Relaxed structures from a DFT study of the Sb vacancy at the coherent twin boundary on (111) in GaSb (F-43m)

They can include metastable forms and reference structures, such as a clean host or a free molecule. Learned potentials proposed many of the starting structures, and made any amorphous part.

A guest at one site (Ga120Sb119, charge +1), relaxed in r2SCAN:
239
Lattice="13.009 -7.5107 0 0 15.0215 0 0 0 35.4334" pbc="T T T"
Sb 13.003 -7.508 2.64
Sb 10.833 -3.746 2.637
Sb 4.342 0.003 2.64
Sb 8.676 0.005 2.644
Sb 13.005 0.007 2.633
Sb 2.168 3.772 2.625
Sb 6.512 3.765 2.637
Sb 4.34 7.518 2.632
Sb 8.669 7.516 2.644
Sb 2.168 11.264 2.647
Sb 6.515 -3.754 2.65
Sb 10.83 3.757 2.65
Ga 8.682 -5.009 3.544
Ga 2.168 -1.244 3.506
Ga 6.512 -1.248 3.523
Ga 10.845 -1.245 3.53
Ga 0.003 2.515 3.489
Ga 4.334 2.515 3.489
Ga 8.664 2.501 3.545
Ga 13.002 2.507 3.523
Ga 2.168 6.276 3.507
Ga 6.501 6.266 3.53
Ga 10.834 6.263 3.524
Ga 4.344 10.018 3.523
Sb 8.692 -5.01 6.204
Sb 12.946 -4.953 6.17
Sb 6.519 -1.245 6.18
Sb 10.843 -1.245 6.185
Sb 8.651 2.501 6.204
Sb 13.001 2.494 6.179
Sb 4.396 2.558 6.17
Sb 2.167 6.28 6.158
Sb 6.5 6.266 6.185
Sb 10.825 6.266 6.18
Sb 4.342 10.005 6.178
Sb 2.167 13.731 6.198
Ga 2.168 1.292 6.641
Ga 4.369 -2.516 7.053
Ga 8.684 -2.502 7.08
Ga 6.5 1.231 7.138
Ga 10.827 1.254 7.08
Ga 8.661 5.009 7.08
Ga 12.976 4.994 7.054
Ga 0.019 5.061 7.102
Ga 4.317 5.061 7.101
Ga 10.845 8.742 7.138
Ga 2.168 8.772 7.073
Ga 6.518 8.766 7.079
Sb 4.406 -2.51 9.725
Sb 8.67 -2.494 9.747
Sb 10.771 1.227 9.746
Sb 8.674 5.018 9.747
Sb 12.938 4.997 9.726
Sb 6.575 8.745 9.745
Sb 2.169 8.801 9.741
Sb 11.124 -6.183 9.788
Sb 6.224 1.327 9.788
Sb 0.055 4.972 9.758
Sb 4.282 4.973 9.758
Ga 8.803 -5.013 10.625
Ga 10.861 -1.291 10.641
Ga 6.522 -1.172 10.645
Ga 0.64 2.44 10.57
Ga 3.702 2.442 10.57
Ga 8.544 2.497 10.624
Ga 12.967 2.474 10.644
Ga 6.485 6.224 10.639
Ga 2.169 6.311 10.622
Ga 10.823 6.338 10.644
Ga 4.381 9.989 10.644
Ga 2.167 13.337 10.789
Sb 0.063 2.506 13.222
Sb 4.274 2.506 13.223
Sb 8.695 -5.015 13.273
Sb 6.507 -1.253 13.288
Sb 10.849 -1.254 13.284
Sb 8.65 2.496 13.272
Sb 12.996 2.494 13.289
Sb 2.168 6.244 13.281
Sb 6.495 6.258 13.283
Sb 10.838 6.258 13.288
Sb 4.35 10.006 13.289
Sb 2.168 -1.237 13.353
Ga 10.873 -3.768 14.127
Ga 6.471 3.744 14.127
Ga 12.982 -7.474 14.172
Ga 6.521 -3.759 14.163
Ga 4.362 0.037 14.173
Ga 8.674 -0.003 14.17
Ga 2.167 3.748 14.23
Ga 10.824 3.751 14.163
Ga 0.011 7.497 14.176
Ga 4.323 7.497 14.175
Ga 8.67 7.507 14.17
Ga 2.168 11.231 14.175
Sb 6.514 -3.759 16.816
Sb 10.862 -3.769 16.794
Sb 0.003 0.003 16.823
Sb 4.334 0.002 16.824
Sb 8.676 -0.003 16.821
Sb 13.007 -0.002 16.827
Sb 6.484 3.742 16.794
Sb 10.832 3.752 16.816
Sb 4.338 7.509 16.826
Sb 8.669 7.507 16.821
Sb 2.168 11.26 16.828
Sb 2.168 3.767 16.863
Ga 4.342 -2.505 17.698
Ga 8.689 -2.513 17.688
Ga 13.002 -2.502 17.721
Ga 6.505 1.249 17.704
Ga 2.168 1.255 17.716
Ga 10.84 1.251 17.708
Ga 4.343 5.009 17.721
Ga 8.655 4.998 17.688
Ga 13.003 5.006 17.698
Ga 2.167 8.753 17.711
Ga 6.504 8.761 17.708
Ga 10.839 8.759 17.704
Sb 8.68 -2.508 20.347
Sb 8.666 5.003 20.347
Sb 10.84 -6.26 20.357
Sb 13.004 -2.503 20.37
Sb 2.168 1.249 20.366
Sb 6.505 1.251 20.357
Sb 10.839 1.251 20.361
Sb 4.341 5.008 20.369
Sb 2.168 8.762 20.363
Sb 6.506 8.762 20.36
Sb -0.001 12.515 20.353
Sb 4.338 12.515 20.353
Ga 8.673 -5.008 21.242
Ga 13.007 -5.009 21.245
Ga 6.508 -1.256 21.232
Ga 10.837 -1.251 21.248
Ga 4.337 2.501 21.245
Ga 8.671 2.503 21.242
Ga 13.007 2.503 21.243
Ga 2.168 6.257 21.244
Ga 6.507 6.26 21.248
Ga 10.836 6.254 21.232
Ga 4.337 10.013 21.243
Ga 2.168 13.765 21.241
Sb 8.674 -5.006 23.894
Sb 6.506 -1.253 23.888
Sb 10.838 -1.25 23.899
Sb -0.001 2.503 23.897
Sb 4.337 2.503 23.897
Sb 8.672 2.504 23.894
Sb 2.168 6.259 23.896
Sb 6.507 6.26 23.898
Sb 10.839 6.257 23.887
Sb 0 10.015 23.895
Sb 4.337 10.015 23.895
Sb 2.168 13.767 23.893
Ga 6.505 -3.755 24.781
Ga 10.84 -3.755 24.783
Ga 4.337 -0.003 24.779
Ga 8.669 0.001 24.783
Ga 2.167 3.755 24.782
Ga 6.504 3.756 24.783
Ga 10.839 3.756 24.781
Ga -0.001 7.511 24.782
Ga 4.336 7.511 24.782
Ga 8.675 7.511 24.782
Ga 13.007 7.508 24.779
Ga 2.168 11.265 24.783
Sb 6.506 -3.753 27.454
Sb 10.842 -3.753 27.455
Sb 0.001 0 27.453
Sb 4.337 0 27.453
Sb 8.671 0.002 27.455
Sb 2.169 3.757 27.455
Sb 6.505 3.758 27.455
Sb 10.841 3.757 27.454
Sb 0 7.513 27.455
Sb 4.338 7.513 27.455
Sb 8.675 7.513 27.455
Sb 2.169 11.267 27.455
Ga 8.675 -5.004 28.341
Ga 2.169 -1.251 28.34
Ga 6.505 -1.25 28.342
Ga 10.841 -1.249 28.34
Ga 0.001 2.504 28.339
Ga 4.338 2.504 28.339
Ga 8.673 2.506 28.341
Ga 2.17 6.262 28.341
Ga 6.507 6.262 28.34
Ga 10.843 6.261 28.342
Ga 0.001 10.017 28.341
Ga 4.338 10.017 28.341
Sb 8.673 -5.004 30.994
Sb 2.168 -1.251 30.995
Sb 6.504 -1.25 30.996
Sb 10.839 -1.248 30.993
Sb 0 2.505 30.993
Sb 4.337 2.505 30.993
Sb 8.672 2.507 30.994
Sb 2.168 6.263 30.994
Sb 6.506 6.263 30.993
Sb 10.841 6.261 30.996
Sb -0.001 10.017 30.994
Sb 4.337 10.017 30.994
Ga 10.842 -6.256 31.875
Ga 4.337 -2.502 31.878
Ga 8.673 -2.5 31.876
Ga 2.169 1.254 31.872
Ga 6.505 1.255 31.875
Ga 10.84 1.256 31.874
Ga -0.001 5.01 31.871
Ga 4.338 5.01 31.871
Ga 8.673 5.01 31.876
Ga 2.169 8.768 31.875
Ga 6.506 8.767 31.874
Ga 0 12.52 31.878
Sb 10.84 -6.256 34.534
Sb 4.339 -2.503 34.538
Sb 8.672 -2.498 34.534
Sb 13.007 -2.498 34.528
Sb 2.168 1.255 34.53
Sb 6.506 1.255 34.534
Sb 10.839 1.257 34.532
Sb 4.338 5.013 34.528
Sb 8.673 5.012 34.534
Sb 13.006 5.008 34.538
Sb 2.168 8.768 34.534
Sb 6.507 8.768 34.532
Ga 6.51 -3.753 35.423
Ga 10.842 -3.751 35.41
Ga 0.001 0.003 35.41
Ga 4.336 0.003 35.41
Ga 8.675 0.005 35.418
Ga 13.007 0.006 35.409
Ga 2.169 3.761 35.4
Ga 6.505 3.759 35.41
Ga 10.837 3.758 35.423
Ga 4.339 7.517 35.409
Ga 8.672 7.516 35.418
Ga 2.169 11.273 35.418

A guest at one site (Ga120Sb119, charge +1), relaxed in r2SCAN:
239
Lattice="13.009 -7.5107 0 0 15.0215 0 0 0 35.4334" pbc="T T T"
Ga 10.851 -3.77 0.004
Ga 10.834 3.74 0.004
Sb 4.336 -0.079 2.633
Sb 8.674 -0.006 2.643
Sb 13.001 -0.002 2.646
Sb 2.115 3.773 2.634
Sb 6.558 3.773 2.633
Sb 4.337 7.528 2.614
Sb 8.682 7.509 2.647
Sb -0.001 15.015 2.643
Sb 10.858 -3.771 2.665
Sb 10.824 3.74 2.666
Sb 2.162 11.258 2.652
Sb 6.511 11.259 2.651
Ga 4.337 2.487 3.093
Ga 8.681 -5.009 3.543
Ga 10.838 -1.264 3.533
Ga 13.002 2.5 3.542
Ga 10.846 6.247 3.534
Ga 2.185 6.286 3.505
Ga 6.49 6.286 3.505
Ga 4.337 10.019 3.529
Ga 13.006 -5.038 3.596
Ga 6.534 -1.269 3.56
Ga 8.677 2.473 3.596
Ga 2.141 13.752 3.56
Sb 8.741 -4.983 6.192
Sb 10.842 -1.256 6.181
Sb 2.221 -1.207 6.199
Sb 6.452 -1.206 6.199
Sb 0.28 2.43 6.229
Sb 8.393 2.431 6.23
Sb 12.942 2.521 6.192
Sb 2.112 6.259 6.16
Sb 6.564 6.262 6.161
Sb 10.842 6.254 6.181
Sb 4.336 9.971 6.175
Ga 2.798 1.32 7.03
Ga 5.876 1.322 7.03
Ga 4.337 12.465 7.038
Ga 10.972 -6.251 7.069
Ga 12.995 -2.573 7.073
Ga 8.653 -2.459 7.084
Ga 10.711 1.259 7.07
Ga 8.689 4.938 7.073
Ga 2.129 8.78 7.085
Ga 6.544 8.784 7.084
Ga 0.02 12.558 7.083
Ga 4.338 5.394 7.236
Sb 10.863 -6.251 9.735
Sb 8.659 -2.486 9.746
Sb 12.999 -2.499 9.739
Sb 2.215 1.254 9.689
Sb 6.456 1.254 9.69
Sb 10.817 1.259 9.736
Sb 8.682 5.012 9.74
Sb 2.158 8.765 9.749
Sb 6.513 8.766 9.748
Sb 0.012 12.534 9.746
Sb 4.335 12.497 9.716
Sb 4.336 4.985 9.821
Ga 8.687 -4.996 10.623
Ga 2.195 -1.243 10.618
Ga 6.475 -1.243 10.619
Ga 10.829 -1.242 10.632
Ga 0.031 2.506 10.606
Ga 8.639 2.506 10.607
Ga 12.993 2.514 10.624
Ga 2.142 6.267 10.644
Ga 6.528 6.268 10.644
Ga 10.85 6.269 10.632
Ga 4.335 10.011 10.634
Ga 4.335 2.438 10.718
Sb 8.677 -5 13.275
Sb 2.176 -1.244 13.271
Sb 6.496 -1.244 13.272
Sb 10.839 -1.247 13.28
Sb 0.016 2.499 13.264
Sb 4.336 2.522 13.343
Sb 8.655 2.499 13.264
Sb 13.003 2.511 13.275
Sb 2.163 6.264 13.294
Sb 6.509 6.264 13.293
Sb 10.841 6.264 13.28
Sb 4.336 10.014 13.281
Ga 10.852 -3.755 14.152
Ga 6.504 -3.749 14.157
Ga 0.005 -0.001 14.16
Ga 4.335 0.001 14.181
Ga 8.665 -0.001 14.161
Ga 13.002 0.01 14.167
Ga 2.154 3.764 14.188
Ga 6.516 3.764 14.188
Ga 10.828 3.755 14.152
Ga 4.335 7.513 14.17
Ga 8.678 7.521 14.167
Ga 2.167 11.272 14.157
Sb 6.504 -3.753 16.812
Sb 10.846 -3.755 16.809
Sb 0.001 0.001 16.814
Sb 4.336 0 16.83
Sb 8.67 0.001 16.815
Sb 13.006 0.004 16.82
Sb 2.162 3.76 16.835
Sb 6.509 3.76 16.835
Sb 10.835 3.756 16.809
Sb 4.336 7.512 16.822
Sb 8.674 7.515 16.82
Sb 2.167 11.269 16.812
Ga 10.843 -6.256 17.7
Ga 8.674 -2.504 17.695
Ga 13.003 -2.498 17.71
Ga 2.165 1.252 17.708
Ga 6.505 1.252 17.707
Ga 10.836 1.255 17.7
Ga 4.335 5.009 17.709
Ga 8.676 5.012 17.71
Ga 13.005 5.006 17.695
Ga 2.166 8.766 17.701
Ga 6.504 8.766 17.701
Ga 4.335 12.516 17.704
Sb 10.842 -6.258 20.355
Sb 8.673 -2.505 20.351
Sb 13.005 -2.501 20.362
Sb 2.167 1.251 20.36
Sb 6.505 1.251 20.36
Sb 10.839 1.253 20.355
Sb 4.336 5.008 20.362
Sb 8.675 5.009 20.362
Sb 13.007 5.006 20.351
Sb 2.167 8.764 20.356
Sb 6.504 8.764 20.356
Sb 4.336 12.516 20.358
Ga 8.673 -5.007 21.238
Ga 13.007 -5.007 21.241
Ga 6.505 -1.254 21.238
Ga 10.836 -1.25 21.24
Ga 4.335 2.502 21.242
Ga 8.672 2.504 21.241
Ga 13.007 2.503 21.238
Ga 2.166 6.26 21.241
Ga 6.504 6.26 21.24
Ga 10.843 6.26 21.24
Ga 4.335 10.013 21.241
Ga 2.166 13.767 21.238
Sb 8.673 -5.009 23.892
Sb 6.505 -1.255 23.892
Sb 10.839 -1.252 23.894
Sb -0.001 2.502 23.895
Sb 4.336 2.501 23.895
Sb 8.673 2.502 23.895
Sb 2.167 6.258 23.894
Sb 6.505 6.258 23.894
Sb 10.843 6.258 23.894
Sb -0.001 10.013 23.892
Sb 4.336 10.012 23.894
Sb 2.167 13.767 23.892
Ga 10.84 -3.757 24.779
Ga 4.335 -0.005 24.779
Ga 8.671 -0.002 24.782
Ga 13.007 -0.002 24.779
Ga 2.167 3.754 24.779
Ga 6.504 3.754 24.779
Ga 10.84 3.754 24.779
Ga 4.335 7.508 24.781
Ga 8.673 7.509 24.779
Ga 2.167 11.263 24.779
Ga 6.504 11.263 24.779
Ga 0 15.019 24.782
Sb 10.842 -3.757 27.453
Sb 4.337 -0.006 27.455
Sb 8.673 -0.003 27.456
Sb 2.169 3.753 27.453
Sb 6.506 3.753 27.453
Sb 10.842 3.753 27.453
Sb -0.001 7.509 27.454
Sb 4.337 7.508 27.455
Sb 8.675 7.509 27.454
Sb 2.169 11.262 27.453
Sb 6.506 11.262 27.453
Sb 0.001 15.018 27.456
Ga 8.675 -5.009 28.339
Ga 6.507 -1.257 28.341
Ga 10.843 -1.255 28.341
Ga 0.001 2.502 28.338
Ga 4.338 2.499 28.334
Ga 8.675 2.502 28.338
Ga 2.169 6.257 28.337
Ga 6.508 6.257 28.337
Ga 10.842 6.256 28.341
Ga 0.001 10.012 28.339
Ga 4.338 10.012 28.339
Ga 2.169 13.765 28.341
Sb 6.508 -1.261 30.998
Sb 10.841 -1.256 30.997
Sb -0.001 2.499 30.993
Sb 4.337 2.496 30.988
Sb 8.675 2.499 30.993
Sb 2.167 6.256 30.992
Sb 6.507 6.256 30.992
Sb 10.842 6.254 30.997
Sb -0.001 10.011 30.993
Sb 4.337 10.009 30.993
Sb 8.675 10.011 30.993
Sb 2.166 13.761 30.998
Ga 8.678 -2.511 31.884
Ga 2.169 1.246 31.866
Ga 6.506 1.246 31.866
Ga 10.843 1.247 31.877
Ga 0.002 5.002 31.873
Ga 4.338 5.002 31.859
Ga 8.673 5.002 31.873
Ga 13.007 4.999 31.884
Ga 2.167 8.76 31.872
Ga 6.508 8.761 31.872
Ga 10.841 8.758 31.877
Ga 4.338 12.513 31.875
Sb 8.682 -2.515 34.545
Sb 13.003 -2.504 34.534
Sb 2.161 1.24 34.527
Sb 6.513 1.24 34.527
Sb 10.841 1.245 34.535
Sb 4.337 5.006 34.519
Sb 8.681 5.007 34.534
Sb 13.001 4.995 34.545
Sb 2.165 8.762 34.53
Sb 6.509 8.762 34.53
Sb 10.842 8.756 34.535
Sb 4.337 12.5 34.535
Ga 6.512 -3.76 35.427
Ga 4.338 -0.007 35.384
Ga 8.68 -0.011 35.421
Ga 2.171 3.749 35.382
Ga 6.505 3.749 35.381
Ga 0.003 7.509 35.421
Ga 4.338 7.512 35.393
Ga 8.672 7.51 35.422
Ga 13.004 7.5 35.421
Ga 2.164 11.261 35.427

A guest at one site (Ga120Sb119, charge +1), relaxed in r2SCAN:
239
Lattice="13.009 -7.5107 0 0 15.0215 0 0 0 35.4334" pbc="T T T"
Ga 6.488 -3.735 -0.003
Ga 10.815 3.76 -0.003
Sb 10.82 -3.743 2.648
Sb 4.311 0.014 2.647
Sb 12.988 0.012 2.648
Sb 2.142 3.771 2.646
Sb 6.48 3.77 2.647
Sb 4.312 7.526 2.645
Sb 8.64 7.524 2.65
Sb 12.984 7.524 2.645
Sb 2.14 11.287 2.65
Sb 6.478 -3.72 2.659
Sb 8.647 0.015 2.652
Sb 10.797 3.761 2.659
Ga 8.643 -4.987 3.52
Ga 12.989 -4.996 3.536
Ga 2.142 -1.228 3.54
Ga 10.817 -1.237 3.527
Ga 4.311 2.519 3.516
Ga 12.978 2.52 3.521
Ga 2.149 6.272 3.536
Ga 6.472 6.27 3.54
Ga 10.812 6.272 3.52
Ga 4.312 10.034 3.52
Ga 6.478 -1.212 3.563
Ga 8.626 2.508 3.563
Sb 8.633 -4.981 6.174
Sb 12.981 -4.99 6.196
Sb 2.141 -1.219 6.204
Sb 6.467 -1.19 6.236
Sb 10.808 -1.233 6.181
Sb 4.298 2.526 6.177
Sb 8.6 2.505 6.236
Sb 12.967 2.524 6.174
Sb 2.139 6.274 6.196
Sb 6.463 6.266 6.204
Sb 10.807 6.275 6.172
Sb 4.305 10.035 6.172
Ga 2.133 8.79 7.046
Ga 10.8 8.781 7.046
Ga 4.31 -2.487 7.068
Ga 8.636 -2.476 7.065
Ga 12.973 -2.482 7.073
Ga 2.152 1.291 7.101
Ga 10.799 1.271 7.065
Ga 4.295 5.002 7.101
Ga 8.646 5.023 7.068
Ga 12.978 5.029 7.058
Ga 6.47 8.779 7.058
Ga 6.406 1.309 7.216
Sb 4.314 -2.486 9.742
Sb 8.633 -2.46 9.739
Sb 12.996 -2.496 9.743
Sb 10.782 1.264 9.739
Sb 8.647 5.018 9.742
Sb 12.972 5.039 9.733
Sb 2.114 8.817 9.713
Sb 6.457 8.779 9.732
Sb 10.766 8.782 9.712
Sb 2.15 1.311 9.8
Sb 4.277 4.994 9.8
Sb 6.262 1.392 9.962
Ga 12.93 -5.025 10.6
Ga 2.145 -1.219 10.583
Ga 6.461 -1.179 10.595
Ga 10.827 -1.245 10.607
Ga 8.587 2.504 10.596
Ga 12.953 2.535 10.609
Ga 2.144 6.335 10.6
Ga 6.465 6.261 10.583
Ga 10.805 6.287 10.614
Ga 4.293 10.031 10.615
Ga 8.616 10.045 10.609
Ga 4.032 2.679 11.199
Sb 0.081 2.511 13.235
Sb 2.201 6.183 13.234
Sb 6.498 6.319 13.244
Sb 2.112 13.745 13.244
Sb 8.722 -5.011 13.259
Sb 6.568 -1.286 13.251
Sb 10.857 -1.263 13.261
Sb 8.735 2.465 13.252
Sb 10.859 6.251 13.267
Sb 0.028 9.971 13.26
Sb 4.352 10.002 13.267
Ga 2.579 3.517 13.632
Ga 12.997 -7.474 14.167
Ga 10.908 -3.76 14.155
Ga 8.708 -0.021 14.203
Ga 10.902 3.753 14.176
Ga 0.037 7.452 14.155
Ga 4.298 7.501 14.167
Ga 8.712 7.513 14.174
Ga 2.186 11.229 14.173
Ga 6.537 11.215 14.176
Ga 4.341 -0.444 14.311
Ga 6.889 3.971 14.31
Sb 2.298 3.68 16.489
Sb 10.896 -3.781 16.799
Sb 0.029 -0.014 16.813
Sb 8.729 -0.033 16.838
Sb 10.886 3.731 16.821
Sb 0.049 7.475 16.799
Sb 4.362 7.491 16.813
Sb 8.702 7.499 16.822
Sb 2.193 11.245 16.821
Sb 6.548 11.239 16.822
Sb 4.36 -0.007 16.878
Sb 6.522 3.737 16.878
Ga 0.131 4.93 17.567
Ga 10.876 -6.275 17.705
Ga 8.724 -2.541 17.71
Ga 6.572 1.212 17.715
Ga 10.898 1.224 17.71
Ga 2.175 1.3 17.663
Ga 4.297 4.975 17.662
Ga 8.736 5.002 17.716
Ga 2.199 8.738 17.705
Ga 6.527 8.735 17.712
Ga 0.035 12.51 17.712
Ga 4.372 12.464 17.716
Sb 2.193 1.253 20.323
Sb 0.069 4.967 20.26
Sb 4.348 4.984 20.323
Sb 10.867 -6.271 20.356
Sb 4.365 -2.519 20.365
Sb 8.709 -2.526 20.357
Sb 6.528 1.238 20.364
Sb 10.878 1.231 20.356
Sb 8.7 4.99 20.365
Sb 2.192 8.745 20.356
Sb 6.528 8.746 20.36
Sb 0.026 12.505 20.36
Ga 2.193 -1.251 21.225
Ga 6.539 -1.27 21.242
Ga 10.904 -1.29 21.195
Ga 0.029 2.496 21.228
Ga 4.353 2.493 21.236
Ga 8.705 2.481 21.242
Ga 2.189 6.235 21.228
Ga 6.516 6.236 21.225
Ga 10.869 6.25 21.245
Ga 0.029 10.001 21.247
Ga 4.357 9.993 21.245
Ga 8.697 9.994 21.247
Sb 8.69 -5.018 23.895
Sb 2.187 -1.255 23.881
Sb 6.524 -1.263 23.892
Sb 10.876 -1.272 23.859
Sb 0.02 2.497 23.882
Sb 4.352 2.494 23.888
Sb 8.693 2.492 23.892
Sb 2.183 6.245 23.881
Sb 6.516 6.243 23.88
Sb 10.857 6.249 23.895
Sb 0.018 10.004 23.895
Sb 4.352 10.005 23.895
Ga 10.86 -3.765 24.778
Ga 0.017 -0.005 24.776
Ga 4.353 -0.008 24.781
Ga 8.703 -0.018 24.764
Ga 2.183 3.746 24.782
Ga 6.519 3.743 24.78
Ga 10.858 3.746 24.784
Ga 0.017 7.498 24.778
Ga 4.349 7.497 24.776
Ga 8.682 7.498 24.779
Ga 2.183 11.263 24.779
Ga 6.52 11.255 24.784
Sb 0.007 -0.002 27.449
Sb 8.686 -0.007 27.44
Sb 4.342 7.506 27.449
Sb 6.511 -3.759 27.454
Sb 10.848 -3.758 27.45
Sb 4.343 -0.004 27.452
Sb 2.175 3.752 27.453
Sb 6.512 3.752 27.452
Sb 10.847 3.752 27.454
Sb 0.007 7.506 27.45
Sb 8.677 7.506 27.451
Sb 2.174 11.265 27.451
Ga 8.679 -5.01 28.341
Ga 2.173 -1.253 28.344
Ga 6.515 -1.253 28.338
Ga 10.849 -1.255 28.343
Ga 0.006 2.501 28.342
Ga 4.343 2.501 28.342
Ga 8.68 2.497 28.338
Ga 2.174 6.257 28.342
Ga 6.509 6.257 28.344
Ga 10.847 6.258 28.341
Ga 0.007 10.011 28.341
Ga 4.341 10.011 28.34
Sb 8.668 -5.004 30.995
Sb 13.004 -5.006 30.996
Sb 6.501 -1.248 30.992
Sb 10.836 -1.249 30.996
Sb 4.332 2.506 30.994
Sb 8.668 2.504 30.992
Sb 13.004 2.505 30.995
Sb 2.164 6.262 30.996
Sb 6.499 6.264 30.997
Sb 10.836 6.262 30.994
Sb 4.331 10.016 30.994
Sb 2.161 13.772 30.997
Ga 10.834 -6.256 31.882
Ga 4.331 -2.5 31.876
Ga 8.668 -2.5 31.881
Ga 13.004 -2.5 31.879
Ga 2.163 1.255 31.88
Ga 6.499 1.255 31.879
Ga 10.835 1.255 31.881
Ga 4.331 5.01 31.88
Ga 8.667 5.01 31.876
Ga 13 5.009 31.884
Ga 2.163 8.767 31.882
Ga 6.499 8.77 31.884
Sb 4.32 -2.494 34.534
Sb 8.659 -2.494 34.54
Sb 12.994 -2.495 34.535
Sb 2.153 1.26 34.537
Sb 6.489 1.26 34.537
Sb 10.826 1.258 34.54
Sb 4.322 5.016 34.537
Sb 8.656 5.016 34.534
Sb 12.987 5.012 34.543
Sb 2.153 8.773 34.54
Sb 6.489 8.779 34.543
Sb 10.824 8.77 34.54
Ga 12.994 -7.502 35.421
Ga 10.828 -3.747 35.423
Ga 4.321 0.008 35.42
Ga 8.655 0.011 35.425
Ga 12.996 0.008 35.423
Ga 2.152 3.765 35.42
Ga 6.49 3.765 35.42
Ga 4.322 7.521 35.421
Ga 8.652 7.52 35.424
Ga 2.151 11.28 35.424
